Relaxed point defects in CsAlTe2 (C2/c)

Each is one defect in a periodic cell, named by the atoms that it adds and removes. Nearby atoms may have rearranged, and its site needn't be the most stable one. Unless it was free, the lattice is the bulk crystal's, which may come from another functional.

One Te vacancy (Al16Cs16Te31, charge +2), relaxed in r2SCAN:
63
Lattice="12.0288 0 0.0033 0 12.0289 0 -3.0084 0 17.8152" pbc="T T T"
Te 11.293 8.268 1.442
Te 2.112 11.365 1.441
Te 5.017 2.496 1.477
Te 8.24 5.254 1.505
Cs 11.18 2.3 1.712
Cs 2.138 5.438 1.749
Cs 5.334 8.185 1.725
Cs 8.417 11.175 1.811
Al 4.084 0.43 2.617
Al 9.826 6.75 3.045
Al 6.755 3.754 3.084
Al 0.729 9.722 3.083
Te 8.332 2.236 4.448
Te -0.685 5.115 4.44
Te 8.227 8.265 4.449
Te 5.223 11.144 4.435
Te 5.211 5.388 4.473
Te 2.396 8.259 4.457
Te -0.703 11.421 4.455
Al 6.759 0.739 5.835
Al 0.725 6.809 5.834
Al 9.821 9.776 5.865
Al 4.078 4.07 6.296
Cs 8.408 5.353 7.079
Cs 2.138 11.12 7.141
Cs -0.837 2.193 7.186
Cs 5.343 8.331 7.178
Te 5.036 2.012 7.444
Te 8.232 11.261 7.416
Te 2.098 5.157 7.474
Te -0.737 8.268 7.477
Te 9.763 3.756 10.315
Te 3.761 9.766 10.316
Te 0.761 0.76 10.364
Te 6.753 6.743 10.363
Cs 3.759 3.76 10.835
Cs 9.762 9.769 10.783
Cs 6.777 0.753 10.88
Cs 0.748 6.783 10.895
Al -0.774 2.275 11.933
Al 8.284 5.236 11.942
Al 5.242 8.28 11.94
Al 2.278 11.258 11.934
Te -2.246 0.665 13.361
Te 3.753 0.836 13.362
Te 0.833 3.751 13.363
Te 6.68 3.772 13.381
Te 3.772 6.685 13.385
Te 9.751 6.845 13.373
Te 0.665 9.792 13.364
Te 6.845 9.755 13.371
Al 8.296 2.276 14.782
Al -0.779 5.237 14.777
Al 2.276 8.306 14.782
Al 5.236 11.253 14.778
Cs 0.744 0.76 15.843
Cs 3.77 3.748 15.933
Cs 6.759 6.762 15.901
Cs -2.257 9.761 15.906
Te 6.766 0.746 16.34
Te 0.753 6.766 16.335
Te -2.241 3.743 16.409
Te 3.735 9.805 16.417

One Te vacancy (Al16Cs16Te31, charge -2), relaxed in r2SCAN:
63
Lattice="12.0288 0 0.0033 0 12.0289 0 -3.0084 0 17.8152" pbc="T T T"
Te 5.441 2.265 1.26
Te 11.265 8.2 1.405
Te 2.246 11.125 1.37
Te 8.373 5.195 1.497
Cs 11.477 2.104 1.904
Cs 2.367 5.049 1.974
Cs 5.174 8.321 1.971
Cs 8.105 11.388 1.966
Al 0.752 9.72 2.94
Al 6.752 3.688 2.999
Al 9.833 6.738 3.046
Al 3.369 1.342 3.092
Te 2.299 8.243 4.449
Te -0.709 11.344 4.428
Te 5.06 11.484 4.415
Te 8.394 2.225 4.476
Te 5.135 5.108 4.462
Te -0.684 5.165 4.501
Te 8.219 8.251 4.451
Al 3.393 3.218 5.754
Al 6.686 0.813 5.916
Al 9.815 9.759 5.882
Al 0.765 6.786 5.985
Cs 5.225 8.257 6.908
Cs 2.327 11.419 6.94
Cs -0.521 2.392 7.009
Cs 8.107 5.13 6.954
Te 8.261 11.248 7.409
Te 2.299 5.391 7.548
Te -0.747 8.32 7.534
Te 5.376 2.267 7.652
Te 9.791 3.756 10.31
Te 3.768 9.781 10.298
Te 0.753 0.748 10.367
Te 6.779 6.784 10.357
Cs 3.778 3.796 10.673
Cs 9.759 9.791 10.712
Cs 6.793 0.719 10.793
Cs 0.752 6.781 10.769
Al -0.76 2.278 11.938
Al 8.3 5.249 11.917
Al 5.247 8.299 11.922
Al 2.289 11.26 11.928
Te 6.698 3.765 13.348
Te -2.228 0.669 13.379
Te 3.752 0.837 13.375
Te 0.849 3.746 13.374
Te 3.768 6.693 13.353
Te -2.257 6.846 13.362
Te 0.679 9.793 13.369
Te 6.849 9.759 13.378
Al 8.296 2.276 14.788
Al -0.761 5.241 14.788
Al 2.277 8.29 14.791
Al 5.241 11.257 14.798
Cs 0.772 0.719 16.043
Cs 3.815 3.816 15.991
Cs 6.76 6.75 15.97
Cs -2.262 9.749 16.025
Te 6.769 0.757 16.352
Te -2.264 3.773 16.404
Te 0.754 6.768 16.355
Te 3.772 9.754 16.417

One Te vacancy (Al16Cs16Te31, charge +1, atomic moments summing to 0.3 μB), relaxed in r2SCAN:
63
Lattice="12.0288 0 0.0033 0 12.0289 0 -3.0084 0 17.8152" pbc="T T T"
Te 5.161 2.42 1.437
Te 8.278 5.304 1.445
Te 11.305 8.367 1.431
Cs 11.155 2.289 1.75
Te 2.112 11.599 1.661
Cs 2.193 5.385 1.779
Cs 5.317 8.231 1.78
Cs 8.331 11.229 1.863
Al 6.783 3.782 3.024
Al 9.836 6.8 3
Al 3.867 0.904 3.112
Al 0.739 9.815 3.113
Te 8.339 2.236 4.444
Te -0.733 5.12 4.369
Te 5.224 5.328 4.445
Te 8.224 8.249 4.466
Te 2.372 8.268 4.46
Te 5.227 11.196 4.45
Te -0.746 11.402 4.549
Al 3.871 3.595 5.794
Al 0.746 6.714 5.803
Al 6.784 0.704 5.877
Al 9.827 9.717 5.929
Cs 8.296 5.26 7.024
Cs -0.858 2.214 7.144
Cs 5.301 8.269 7.111
Cs 2.201 11.172 7.094
Te 2.137 4.946 7.264
Te 5.186 2.092 7.469
Te -0.708 8.17 7.486
Te 8.259 11.215 7.476
Te 9.768 3.766 10.327
Te 3.763 9.76 10.322
Te 0.755 0.757 10.378
Te 6.768 6.757 10.375
Cs 3.759 3.765 10.735
Cs 0.76 6.74 10.832
Cs 9.782 9.756 10.76
Cs 6.774 0.738 10.858
Al -0.773 2.281 11.94
Al 8.292 5.247 11.95
Al 5.251 8.285 11.942
Al 2.277 11.253 11.935
Te -2.239 0.665 13.366
Te 3.746 0.837 13.363
Te 0.843 3.749 13.369
Te 6.682 3.773 13.372
Te 3.772 6.681 13.368
Te 9.763 6.858 13.38
Te 0.666 9.787 13.365
Te 6.857 9.76 13.373
Al 8.294 2.278 14.778
Al -0.774 5.239 14.777
Al 2.285 8.303 14.774
Al 5.235 11.252 14.773
Cs 0.751 0.752 15.938
Cs 6.777 6.779 15.928
Cs 3.769 3.77 15.956
Cs -2.236 9.816 15.995
Te 6.759 0.748 16.329
Te 0.754 6.778 16.327
Te -2.247 3.751 16.398
Te 3.754 9.785 16.405

One Te vacancy (Al16Cs16Te31, charge -1, atomic moments summing to 0.3 μB), loosely relaxed in r2SCAN:
63
Lattice="12.0288 0 0.0033 0 12.0289 0 -3.0084 0 17.8152" pbc="T T T"
Te 8.314 5.259 1.404
Te 11.269 8.271 1.398
Te 5.167 2.393 1.515
Te 2.209 11.323 1.523
Cs 11.389 2.116 1.867
Cs 2.322 5.202 1.936
Cs 5.147 8.422 1.881
Cs 8.174 11.344 1.956
Al 6.758 3.814 3.013
Al 9.809 6.762 2.967
Al 0.763 9.765 2.973
Al 3.536 1.474 3.532
Te 8.335 2.23 4.427
Te 11.265 5.107 4.376
Te 8.241 8.262 4.44
Te 5.086 11.424 4.449
Te 5.308 5.421 4.462
Te 2.307 8.22 4.458
Te -0.708 11.338 4.497
Al 3.926 3.357 5.503
Al 0.77 6.622 5.837
Al 6.728 0.759 5.911
Al 9.853 9.701 5.91
Cs -0.819 2.225 7.04
Cs 8.23 5.223 6.971
Cs 5.312 8.358 6.982
Cs 2.24 11.287 6.999
Te 2.224 4.873 7.187
Te 8.296 11.219 7.449
Te -0.733 8.112 7.489
Te 5.353 2.259 7.576
Te 9.783 3.755 10.327
Te 3.752 9.758 10.315
Te 0.743 0.745 10.368
Te 6.77 6.771 10.368
Cs 3.75 3.766 10.649
Cs 0.789 6.696 10.745
Cs 9.793 9.746 10.715
Cs 6.786 0.732 10.8
Al -0.769 2.268 11.946
Al 8.292 5.245 11.937
Al 5.248 8.288 11.939
Al 2.269 11.251 11.933
Te -2.244 0.665 13.38
Te 3.744 0.833 13.36
Te 0.838 3.741 13.383
Te 6.674 3.765 13.358
Te 3.766 6.678 13.365
Te -2.246 6.852 13.356
Te 0.667 9.77 13.363
Te 6.857 9.766 13.371
Al 8.287 2.285 14.787
Al -0.776 5.239 14.792
Al 2.276 8.287 14.788
Al 5.237 11.256 14.782
Cs 6.788 6.772 15.952
Cs 0.749 0.741 16.068
Cs 3.739 3.759 16.054
Cs -2.226 9.831 16.097
Te 6.75 0.763 16.341
Te 0.753 6.762 16.35
Te -2.267 3.766 16.413
Te 3.772 9.762 16.405

One Al vacancy (Al15Cs16Te32, charge -3), loosely relaxed in r2SCAN:
63
Lattice="12.0288 0 0.0033 0 12.0289 0 -3.0084 0 17.8152" pbc="T T T"
Te 5.298 2.225 1.422
Te 11.247 8.296 1.42
Te 8.265 5.256 1.483
Te 2.252 11.271 1.482
Cs 2.277 5.288 1.648
Cs 11.192 2.172 1.779
Cs 5.318 8.325 1.767
Cs 8.3 11.31 1.84
Al 3.776 0.771 3.028
Al 6.745 3.737 3.042
Al 9.791 6.78 3.033
Al 0.726 9.75 3.035
Te 2.165 2.276 4.431
Te -0.733 5.169 4.43
Te 5.234 5.343 4.443
Te 2.333 8.241 4.437
Te 8.342 2.25 4.492
Te 8.189 8.273 4.472
Te 5.267 11.195 4.467
Te 11.269 11.351 4.488
Al 6.733 0.767 5.913
Al 3.763 3.74 5.884
Al 0.728 6.771 5.88
Al 9.795 9.738 5.915
Cs 2.251 11.266 7.035
Cs -0.738 2.262 7.129
Cs 8.266 5.268 7.06
Cs 5.242 8.257 7.104
Te 5.234 2.249 7.519
Te 2.244 5.258 7.458
Te -0.746 8.247 7.519
Te 8.257 11.261 7.471
Te 9.675 3.667 10.238
Te 0.653 0.599 10.288
Te 6.614 6.663 10.297
Te 3.793 9.816 10.281
Cs 6.785 0.776 10.896
Cs 3.736 3.786 10.856
Cs 9.793 9.754 10.856
Cs 0.678 6.695 11.015
Al -0.734 2.302 11.916
Al 8.313 5.284 11.927
Al 5.257 8.291 11.904
Al 2.272 11.278 11.91
Te 0.829 3.751 13.223
Te 9.765 6.851 13.224
Te 9.745 0.687 13.336
Te 3.733 0.859 13.348
Te 6.702 3.732 13.345
Te 6.869 9.739 13.349
Te 3.793 6.78 13.413
Te 0.757 9.808 13.412
Al 5.259 11.272 14.726
Al 8.339 2.32 14.879
Al 2.314 8.334 14.964
Cs 0.546 1.022 15.833
Cs 7.045 6.555 15.842
Cs 3.517 3.951 15.855
Cs -2.07 9.544 15.854
Te 6.746 0.721 16.302
Te 3.857 9.875 16.435
Te 0.879 6.906 16.49
Te -2.351 3.654 16.562

One Al vacancy (Al15Cs16Te32, charge -2, atomic moments summing to 0.5 μB), relaxed in r2SCAN:
63
Lattice="12.0288 0 0.0033 0 12.0289 0 -3.0084 0 17.8152" pbc="T T T"
Te 5.302 2.22 1.414
Te 11.256 8.293 1.413
Te 8.272 5.251 1.479
Te 2.262 11.264 1.477
Cs 2.266 5.281 1.687
Cs 11.2 2.19 1.814
Cs 5.294 8.309 1.782
Cs 8.289 11.305 1.86
Al 3.784 0.767 3.027
Al 6.746 3.732 3.039
Al 9.794 6.785 3.026
Al 0.733 9.747 3.032
Te 2.174 2.276 4.424
Te -0.731 5.18 4.435
Te 5.235 5.344 4.437
Te 2.338 8.248 4.45
Te 8.341 2.249 4.497
Te 8.188 8.277 4.46
Te 5.269 11.199 4.479
Te -0.755 11.351 4.473
Al 6.734 0.773 5.93
Al 3.776 3.733 5.878
Al 0.73 6.78 5.883
Al 9.787 9.75 5.902
Cs 8.251 5.28 7.002
Cs 2.26 11.29 7.023
Cs -0.72 2.243 7.068
Cs 5.271 8.26 7.095
Te 5.231 2.259 7.537
Te 2.253 5.254 7.45
Te -0.759 8.258 7.512
Te 8.262 11.258 7.482
Te 9.506 3.504 10.125
Te 3.827 9.846 10.319
Te 0.724 0.715 10.352
Te 6.726 6.735 10.355
Cs 0.993 7.005 10.78
Cs 6.743 0.732 10.88
Cs 3.608 3.746 10.89
Cs 9.753 9.627 10.891
Al -0.881 2.303 11.85
Al 8.312 5.14 11.861
Al 5.281 8.301 11.95
Al 2.282 11.298 11.951
Te 0.454 4.069 13.145
Te -1.948 6.476 13.149
Te 9.736 0.659 13.345
Te 3.728 0.874 13.403
Te 6.677 3.719 13.354
Te 3.805 6.768 13.422
Te 6.883 9.747 13.404
Te 0.744 9.822 13.42
Al 5.26 11.28 14.804
Al 8.325 2.304 14.89
Al 2.308 8.329 14.959
Cs 0.517 1.095 15.847
Cs 3.455 3.993 15.915
Cs 7.121 6.524 15.853
Cs -2.032 9.488 15.908
Te 6.749 0.727 16.342
Te 3.839 9.859 16.45
Te 0.859 6.887 16.458
Te -2.352 3.654 16.554

One interstitial Te atom (Al16Cs16Te33, charge -2), loosely relaxed in r2SCAN:
65
Lattice="12.0288 0 0.0033 0 12.0289 0 -3.0084 0 17.8152" pbc="T T T"
Te 7.896 7.739 0.544
Te 11.596 8.231 1.431
Te 5.353 2.052 1.452
Te 8.84 4.268 1.607
Te 2.258 11.278 1.566
Cs 11.509 1.918 1.943
Cs 4.802 8.459 1.921
Cs 8.328 11.19 1.876
Cs 2.224 5.294 1.968
Al 9.444 6.851 2.464
Al 3.819 0.723 3.101
Al 6.911 3.436 3.088
Al 0.817 9.669 3.165
Te 11.214 5.26 4.345
Te 5.389 5.196 4.367
Te 8.187 8.206 4.441
Te 2.236 2.262 4.485
Te 5.216 11.131 4.587
Te -0.732 11.224 4.617
Te 8.37 2.008 4.703
Te 2.365 8.234 4.711
Al 3.872 3.712 5.901
Al 0.647 6.669 5.9
Al 9.755 9.572 5.957
Al 6.713 0.621 6.08
Cs 8.318 5.253 6.913
Cs -0.65 2.4 6.987
Cs 5.326 8.147 7.047
Cs 2.236 11.299 7.06
Te 2.314 5.214 7.455
Te 5.229 2.205 7.617
Te -0.795 8.128 7.615
Te 8.192 11.049 7.583
Te 9.736 3.791 10.246
Te 0.736 0.869 10.288
Te 3.789 9.838 10.275
Te 6.728 6.817 10.37
Cs 6.813 0.776 10.804
Cs 3.807 3.928 10.753
Cs 0.863 6.827 10.781
Cs 9.708 9.789 10.755
Al 2.281 11.381 11.844
Al -0.769 2.37 11.876
Al 8.269 5.268 11.88
Al 5.227 8.371 11.951
Te 3.767 1.031 13.177
Te -2.215 6.892 13.212
Te 0.601 9.888 13.171
Te -2.236 0.76 13.317
Te 6.675 3.813 13.349
Te 0.849 3.859 13.303
Te 6.787 9.848 13.42
Te 3.758 6.837 13.46
Al -0.775 5.331 14.726
Al 2.195 8.521 14.736
Al 5.135 11.438 14.712
Al 8.289 2.331 14.772
Cs 0.719 0.998 15.856
Cs 7.171 6.597 15.876
Cs -2.28 9.924 15.977
Te 3.331 10.329 16.238
Te 6.732 0.84 16.297
Te 0.593 6.998 16.27
Te -2.178 3.779 16.373
Cs 3.605 4.406 16.405

One interstitial Te atom (Al16Cs16Te33, charge -1, atomic moments summing to 0.6 μB), relaxed in r2SCAN:
65
Lattice="12.0288 0 0.0033 0 12.0289 0 -3.0084 0 17.8152" pbc="T T T"
Te 7.801 7.351 0.589
Te 5.298 2.089 1.448
Te 11.446 8.363 1.419
Te 2.191 11.331 1.548
Te 8.686 4.438 1.614
Cs 11.425 2.001 1.908
Cs 2.218 5.325 1.92
Cs 4.76 8.551 1.896
Cs 8.33 11.096 1.892
Al 9.566 6.89 2.667
Al 3.77 0.748 3.093
Al 6.78 3.481 3.113
Al 0.766 9.743 3.152
Te 11.187 5.299 4.301
Te 5.318 5.265 4.37
Te 2.19 2.296 4.47
Te 8.137 8.245 4.456
Te 8.347 2.042 4.612
Te 2.326 8.269 4.645
Te 5.2 11.162 4.56
Te -0.763 11.282 4.624
Al 3.824 3.742 5.886
Al 0.632 6.724 5.878
Al 6.703 0.661 6.034
Al 9.736 9.625 5.958
Cs 8.297 5.253 6.909
Cs -0.678 2.4 6.999
Cs 5.284 8.203 7.064
Cs 2.249 11.311 7.062
Te 2.248 5.236 7.424
Te 5.226 2.245 7.572
Te -0.827 8.142 7.586
Te 8.172 11.098 7.558
Te 9.776 3.781 10.248
Te 0.77 0.831 10.326
Te 3.793 9.842 10.303
Te 6.763 6.82 10.359
Cs 3.797 3.88 10.744
Cs 6.793 0.785 10.808
Cs 0.879 6.856 10.791
Cs 9.786 9.825 10.754
Al -0.748 2.352 11.891
Al 8.313 5.274 11.871
Al 5.265 8.365 11.942
Al 2.306 11.359 11.904
Te -2.171 6.895 13.216
Te -2.212 0.745 13.337
Te 3.777 0.986 13.285
Te 0.873 3.827 13.316
Te 6.709 3.811 13.324
Te 0.671 9.873 13.297
Te 3.812 6.797 13.429
Te 6.843 9.841 13.397
Al -0.742 5.314 14.727
Al 5.221 11.4 14.745
Al 8.311 2.333 14.767
Al 2.268 8.425 14.775
Cs 7.16 6.653 15.774
Cs 0.788 0.86 15.891
Cs -2.253 9.891 15.971
Cs 3.691 4.154 16.216
Te 6.779 0.834 16.33
Te 0.684 6.903 16.306
Te 3.553 10.118 16.333
Te -2.19 3.802 16.366

One interstitial Cs atom (Al16Cs17Te32, charge +1), loosely relaxed in r2SCAN:
65
Lattice="12.0288 0 0.0033 0 12.0289 0 -3.0084 0 17.8152" pbc="T T T"
Cs 5.375 11.427 0.081
Te 4.941 2.663 1.489
Te 8.307 5.225 1.535
Te 11.333 8.206 1.479
Te 1.997 11.471 1.536
Cs 11.209 2.342 1.874
Cs 5.411 7.859 1.905
Cs 2.122 5.352 1.971
Cs 8.71 11.028 1.952
Al 3.623 0.938 3.085
Al 6.708 3.797 3.125
Al 9.811 6.761 3.108
Al 0.716 9.738 3.123
Te 5.258 11.229 4.175
Te 8.307 2.188 4.4
Te 2.378 8.272 4.497
Te 8.199 8.253 4.52
Te 2.052 2.323 4.589
Te -0.75 5.173 4.55
Te -0.727 11.348 4.586
Te 5.275 5.343 4.671
Al 6.689 0.707 5.801
Al 0.75 6.8 5.938
Al 3.738 3.721 6
Al 9.791 9.73 5.97
Cs 2.299 11.271 7.046
Cs 8.284 5.241 7.057
Cs 5.265 8.349 7.142
Cs -0.813 2.205 7.161
Te 8.163 11.234 7.435
Te 5.204 2.104 7.492
Te 2.245 5.29 7.537
Te -0.747 8.256 7.564
Te 9.747 3.77 10.295
Te 6.759 6.76 10.339
Te 3.71 9.831 10.422
Te 0.785 0.707 10.486
Cs 3.699 3.636 10.731
Cs 9.836 9.818 10.732
Cs 6.637 0.708 10.825
Cs 0.782 6.881 10.838
Al -0.814 2.296 11.9
Al 8.266 5.241 11.914
Al 5.249 8.27 11.919
Al 2.268 11.252 12.135
Te 9.68 0.688 13.293
Te 6.621 3.725 13.287
Te 0.791 3.817 13.302
Te 3.766 6.594 13.256
Te 9.781 6.881 13.287
Te 6.928 9.737 13.274
Te 3.681 0.733 13.744
Te 0.741 9.82 13.703
Al 8.208 2.283 14.758
Al -0.807 5.292 14.755
Al 2.392 8.139 14.836
Al 5.363 11.089 14.847
Cs 0.148 1.274 15.814
Cs 6.951 6.561 15.855
Cs 3.75 3.871 16.015
Cs -2.331 9.748 16.008
Te 6.805 0.693 16.392
Te -2.389 3.863 16.369
Te 0.764 6.7 16.389
Te 4.353 9.124 16.376

One interstitial Al atom (Al17Cs16Te32, charge +3), relaxed in r2SCAN:
65
Lattice="12.0288 0 0.0033 0 12.0289 0 -3.0084 0 17.8152" pbc="T T T"
Al 2.466 2.161 1.11
Te 5.152 2.17 1.336
Te 8.071 5.444 1.43
Te 11.023 8.527 1.398
Te 2.181 11.479 1.359
Cs 1.885 5.976 1.746
Cs 10.648 2.513 1.789
Cs 5.298 8.365 1.768
Cs 8.167 11.26 1.913
Al 6.571 3.969 3.013
Al 9.635 6.928 3.032
Al 3.822 0.623 3.129
Al 0.426 9.939 3.082
Te 2.016 2.434 3.875
Te 4.984 5.543 4.267
Te 8.057 2.369 4.4
Te 11.172 5.301 4.364
Te 2.182 8.532 4.385
Te 8.06 8.366 4.52
Te 5.204 11.088 4.531
Te 11.096 11.611 4.485
Al 3.558 3.91 5.653
Al 0.578 6.961 5.781
Al 6.559 0.849 5.895
Al 9.665 9.904 5.905
Cs 8.26 5.311 7.064
Cs 2.126 11.213 7.141
Cs -0.788 2.342 7.155
Cs 5.205 8.128 7.196
Te 4.818 2.269 7.272
Te 2.05 5.316 7.269
Te -0.845 8.394 7.464
Te 8.14 11.442 7.456
Te 3.878 9.667 10.308
Te 0.828 0.673 10.427
Te 9.832 3.66 10.471
Te 6.927 6.566 10.527
Cs 3.853 3.702 10.735
Cs 0.723 6.608 10.837
Cs 9.79 9.659 10.778
Cs 6.886 0.77 10.887
Al 5.341 8.176 11.941
Al 2.393 11.132 11.926
Al -0.674 2.157 12.016
Al 8.418 5.091 12.167
Te 3.917 0.73 13.316
Te 3.86 6.542 13.334
Te 0.771 9.593 13.299
Te 6.971 9.655 13.347
Te -2.074 0.501 13.481
Te 0.985 3.564 13.467
Te -2.156 6.6 13.739
Te 6.922 3.646 13.765
Al 2.407 8.17 14.748
Al 5.354 11.125 14.755
Al 8.428 1.929 14.972
Al -0.447 5.09 14.955
Cs 1.079 0.397 15.726
Cs 3.87 3.647 15.958
Cs 6.646 6.866 15.969
Cs -2.144 9.634 15.953
Te 1.021 6.64 16.449
Te 3.848 9.683 16.376
Te 6.88 0.467 16.473
Te -1.8 3.324 16.858

One interstitial Al atom (Al17Cs16Te32, charge +2, atomic moments summing to 0.5 μB), relaxed in r2SCAN:
65
Lattice="12.0288 0 0.0033 0 12.0289 0 -3.0084 0 17.8152" pbc="T T T"
Al 2.348 2.22 1.212
Te 5.125 2.175 1.402
Te 11.073 8.453 1.409
Te 2.218 11.435 1.444
Te 8.092 5.4 1.461
Cs 10.753 2.506 1.791
Cs 1.921 5.823 1.794
Cs 5.286 8.307 1.794
Cs 8.212 11.236 1.886
Al 6.584 3.907 3.043
Al 9.667 6.885 3.055
Al 0.495 9.897 3.07
Al 3.828 0.636 3.216
Te 2.088 2.311 4.248
Te 5.018 5.469 4.349
Te 8.126 2.323 4.401
Te 11.201 5.272 4.419
Te 2.221 8.475 4.409
Te 8.093 8.333 4.533
Te 11.114 11.546 4.463
Te 5.278 11.089 4.562
Al 3.639 3.83 5.813
Al 0.635 6.916 5.831
Al 6.647 0.824 5.94
Al 9.709 9.859 5.913
Cs 8.23 5.274 7.047
Cs -0.778 2.321 7.132
Cs 2.175 11.273 7.09
Cs 5.198 8.155 7.185
Te 5.046 2.288 7.431
Te 2.123 5.324 7.367
Te -0.795 8.375 7.486
Te 8.227 11.402 7.488
Te 3.842 9.696 10.3
Te 0.818 0.678 10.392
Te 9.819 3.684 10.392
Te 6.871 6.63 10.457
Cs 3.839 3.723 10.768
Cs 0.729 6.652 10.83
Cs 9.782 9.666 10.774
Cs 6.84 0.749 10.853
Al 5.309 8.204 11.929
Al 2.361 11.158 11.92
Al -0.7 2.178 11.96
Al 8.377 5.129 12.062
Te 3.869 0.743 13.33
Te 3.831 6.58 13.338
Te 0.745 9.639 13.312
Te -2.138 0.529 13.387
Te 0.946 3.619 13.388
Te 6.93 9.673 13.351
Te 6.832 3.668 13.581
Te -2.194 6.68 13.575
Al 2.362 8.19 14.76
Al 5.324 11.152 14.767
Al 8.416 2.056 14.872
Al -0.582 5.097 14.864
Cs 0.986 0.479 15.726
Cs 3.831 3.669 15.945
Cs 6.683 6.81 15.934
Cs -2.18 9.678 15.941
Te 6.859 0.569 16.402
Te 0.908 6.654 16.389
Te 3.82 9.693 16.386
Te -1.951 3.437 16.581

Te in place of one Cs atom (Al16Cs15Te33, charge +1), loosely relaxed in r2SCAN:
64
Lattice="12.0288 0 0.0033 0 12.0289 0 -3.0084 0 17.8152" pbc="T T T"
Te 5.51 2.159 1.427
Te 8.143 5.291 1.451
Te 2.379 11.097 1.462
Te 11.66 7.838 1.625
Cs 2.692 4.953 1.666
Cs 11.281 2.149 1.75
Cs 5.193 8.271 1.824
Cs 8.264 11.322 1.838
Al 3.933 0.667 2.945
Al 9.603 6.823 2.952
Al 6.769 3.762 3.134
Al 0.868 9.695 3.148
Te -0.448 5.334 3.975
Te 2.211 2.105 4.206
Te 8.119 8.279 4.412
Te 11.256 11.298 4.36
Te 8.51 2.344 4.542
Te 5.423 11.222 4.476
Te 5.194 5.318 4.561
Te 2.496 8.37 4.734
Al 3.714 3.526 5.737
Al 0.706 6.91 5.846
Al 9.764 9.763 5.834
Al 6.835 0.819 5.954
Te -0.786 3.558 6.203
Cs 1.987 11.548 7.081
Te 1.679 4.786 7.212
Cs 8.061 5.197 7.241
Cs 5.461 8.549 7.234
Te -0.949 8.11 7.439
Te 5.169 2.206 7.5
Te 8.345 11.298 7.468
Te 3.684 9.773 10.337
Te 0.727 0.783 10.425
Te 9.776 3.749 10.352
Te 6.719 6.753 10.43
Cs 3.685 3.695 10.82
Cs 9.825 9.833 10.791
Cs 6.794 0.768 10.859
Cs 0.671 6.727 10.892
Al -0.799 2.282 11.987
Al 8.288 5.215 11.962
Al 5.191 8.301 11.953
Al 2.231 11.274 11.97
Te -2.246 0.663 13.435
Te 3.746 0.809 13.409
Te 0.801 3.739 13.45
Te 6.662 3.754 13.395
Te 3.74 6.671 13.38
Te 9.724 6.859 13.402
Te 0.656 9.783 13.424
Te 6.834 9.752 13.367
Al 8.269 2.269 14.814
Al -0.813 5.256 14.818
Al 2.279 8.287 14.807
Al 5.239 11.226 14.808
Cs 3.768 3.741 15.939
Cs 6.745 6.757 15.93
Cs 0.765 0.722 15.96
Cs -2.274 9.743 16.007
Te 6.761 0.72 16.369
Te -2.316 3.785 16.434
Te 0.734 6.785 16.354
Te 3.783 9.734 16.442

Te in place of one Cs atom (Al16Cs15Te33, charge -1), loosely relaxed in r2SCAN:
64
Lattice="12.0288 0 0.0033 0 12.0289 0 -3.0084 0 17.8152" pbc="T T T"
Te 5.274 2.236 1.345
Te 11.258 8.267 1.308
Te 8.307 5.235 1.407
Te 2.237 11.326 1.407
Cs 11.29 2.248 1.832
Cs 2.311 5.273 1.848
Cs 5.309 8.262 1.819
Cs 8.232 11.252 1.851
Al 0.687 9.773 2.932
Al 3.757 0.812 2.994
Al 6.779 3.697 2.964
Al 9.847 6.754 2.969
Te -0.666 5.143 4.335
Te 2.328 8.305 4.329
Te 11.221 11.374 4.335
Te 8.391 2.21 4.364
Te 2.175 2.308 4.413
Te 5.323 5.319 4.392
Te 8.212 8.187 4.42
Te 5.22 11.207 4.423
Al 6.736 0.802 5.781
Al 3.804 3.76 5.835
Al 0.772 6.773 5.773
Al 9.856 9.693 5.769
Cs 8.539 5.015 6.965
Cs 5.202 8.241 7.004
Cs 1.917 11.478 6.985
Te 8.177 11.12 7.294
Te 5.3 2.268 7.447
Te 2.358 5.364 7.38
Te -0.697 8.237 7.404
Te -1.448 0.284 8.748
Te 3.757 9.827 10.254
Te 0.952 1.092 10.423
Te 9.843 3.953 10.398
Te 6.726 6.742 10.387
Cs 7.11 0.903 10.666
Cs 3.866 3.847 10.684
Cs 9.568 9.415 10.715
Cs 0.757 6.772 10.761
Al 5.217 8.344 11.897
Al 2.3 11.299 11.9
Al -0.762 2.415 11.985
Al 8.309 5.319 12.014
Te 3.798 0.89 13.299
Te 0.645 9.828 13.283
Te 6.832 9.806 13.342
Te -2.178 0.709 13.362
Te 0.867 3.847 13.437
Te 6.707 3.788 13.4
Te 3.758 6.74 13.357
Te 9.743 6.916 13.509
Al 2.251 8.36 14.743
Al 8.338 2.295 14.791
Al 5.249 11.314 14.752
Al -0.761 5.295 14.856
Cs 0.783 0.763 15.893
Cs 6.714 6.8 15.925
Cs 3.796 3.777 15.976
Cs -2.25 9.859 15.984
Te 6.792 0.763 16.335
Te -2.229 3.764 16.439
Te 0.751 6.876 16.368
Te 3.724 9.855 16.357
